Relaxed structures: Fr2KRuF6

One point defect at a time was put into Fr2KRuF6: Fr vacancy; K-on-Fr antisite; Ru interstitial. The perfect cell has 30 atoms. Its lattice was held, and the atoms relaxed.

Fr2KRuF6 (Fm-3m), spin-polarized, relaxed in PBEsol:
{"group": "Fm-3m", "cell": {"a": 9.124}, "sites": [["F", "24e", 0, 0, 0.2807], ["Fr", "8c", 0.25, 0.25, 0.25], ["K", "4a", 0, 0, 0], ["Ru", "4b", 0, 0, 0.5]]}

A neutral Fr vacancy in Fr2KRuF6 (Fm-3m), 30-atom cell, spin-polarized, relaxed in PBEsol:
{"group": "I-4m2", "cell": {"a": 6.452, "c": 27.372}, "sites": [["F", "4f", 0, 0.5, 0.1775], ["F", "4f", 0, 0.5, 0.5151], ["F", "4f", 0, 0.5, 0.6581], ["F", "8h", 0.2179, 0.2821, 0.25], ["F", "16j", 0.2109, 0.2783, 0.5871], ["Fr", "2b", 0, 0, 0.5], ["Fr", "4e", 0, 0, 0.1641], ["Fr", "4e", 0, 0, 0.3325], ["K", "2d", 0, 0.5, 0.75], ["K", "4f", 0, 0.5, 0.0774], ["Ru", "2c", 0, 0.5, 0.25], ["Ru", "4f", 0, 0.5, 0.586]]}

A neutral Fr vacancy in Fr2KRuF6 (Fm-3m), 30-atom cell, spin-polarized, relaxed in r2SCAN:
{"group": "I-4m2", "cell": {"a": 6.494, "c": 27.553}, "sites": [["F", "4e", 0, 0, 0.0927], ["F", "4e", 0, 0, 0.2341], ["F", "4e", 0, 0, 0.4287], ["F", "8g", 0.218, 0.218, 0.5], ["F", "16j", 0.211, 0.2231, 0.8373], ["Fr", "2d", 0, 0.5, 0.75], ["Fr", "4f", 0, 0.5, 0.0863], ["Fr", "4f", 0, 0.5, 0.5827], ["K", "2a", 0, 0, 0], ["K", "4e", 0, 0, 0.3272], ["Ru", "2b", 0, 0, 0.5], ["Ru", "4e", 0, 0, 0.1642]]}

A neutral K-on-Fr antisite in Fr2KRuF6 (Fm-3m), 30-atom cell, spin-polarized, relaxed in PBEsol:
{"group": "I-4m2", "cell": {"a": 6.452, "c": 27.372}, "sites": [["F", "4e", 0, 0, 0.0953], ["F", "4e", 0, 0, 0.2412], ["F", "4e", 0, 0, 0.4267], ["F", "8g", 0.2195, 0.2195, 0.5], ["F", "16j", 0.2142, 0.2245, 0.1693], ["Fr", "2d", 0, 0.5, 0.75], ["Fr", "4f", 0, 0.5, 0.084], ["Fr", "4f", 0, 0.5, 0.5845], ["K", "2a", 0, 0, 0], ["K", "2c", 0, 0.5, 0.25], ["K", "4e", 0, 0, 0.3331], ["Ru", "2b", 0, 0, 0.5], ["Ru", "4e", 0, 0, 0.1686]]}

A neutral K-on-Fr antisite in Fr2KRuF6 (Fm-3m), 30-atom cell, spin-polarized, relaxed in r2SCAN:
{"group": "I-4m2", "cell": {"a": 6.494, "c": 27.553}, "sites": [["F", "4e", 0, 0, 0.0963], ["F", "4e", 0, 0, 0.241], ["F", "4e", 0, 0, 0.4255], ["F", "8g", 0.2172, 0.2172, 0.5], ["F", "16j", 0.2139, 0.2259, 0.1701], ["Fr", "2d", 0, 0.5, 0.75], ["Fr", "4f", 0, 0.5, 0.0856], ["Fr", "4f", 0, 0.5, 0.5865], ["K", "2a", 0, 0, 0], ["K", "2c", 0, 0.5, 0.25], ["K", "4e", 0, 0, 0.333], ["Ru", "2b", 0, 0, 0.5], ["Ru", "4e", 0, 0, 0.1693]]}

A neutral Ru interstitial in Fr2KRuF6 (Fm-3m), 30-atom cell, spin-polarized, relaxed in PBEsol:
{"group": "Immm", "cell": {"a": 6.452, "b": 6.452, "c": 27.372}, "sites": [["F", "4i", 0, 0, 0.0741], ["F", "4i", 0, 0, 0.2589], ["F", "4i", 0, 0, 0.4049], ["F", "8n", 0.2283, 0.2175, 0], ["F", "16o", 0.2181, 0.2247, 0.3309], ["Fr", "4j", 0, 0.5, 0.1023], ["Fr", "4j", 0, 0.5, 0.2515], ["Fr", "4j", 0, 0.5, 0.4147], ["K", "2c", 0, 0, 0.5], ["K", "4i", 0, 0, 0.1676], ["Ru", "2a", 0, 0, 0], ["Ru", "2d", 0, 0.5, 0], ["Ru", "4i", 0, 0, 0.3316]]}

A neutral Ru interstitial in Fr2KRuF6 (Fm-3m), 30-atom cell, spin-polarized, relaxed in r2SCAN:
{"group": "Immm", "cell": {"a": 6.494, "b": 6.494, "c": 27.553}, "sites": [["F", "4j", 0, 0.5, 0.0959], ["F", "4j", 0, 0.5, 0.241], ["F", "4j", 0, 0.5, 0.4253], ["F", "8n", 0.2276, 0.2763, 0.5], ["F", "16o", 0.2169, 0.2751, 0.1695], ["Fr", "4i", 0, 0, 0.0841], ["Fr", "4i", 0, 0, 0.2483], ["Fr", "4i", 0, 0, 0.3967], ["K", "2d", 0, 0.5, 0], ["K", "4j", 0, 0.5, 0.3327], ["Ru", "2b", 0, 0.5, 0.5], ["Ru", "2c", 0, 0, 0.5], ["Ru", "4j", 0, 0.5, 0.1688]]}
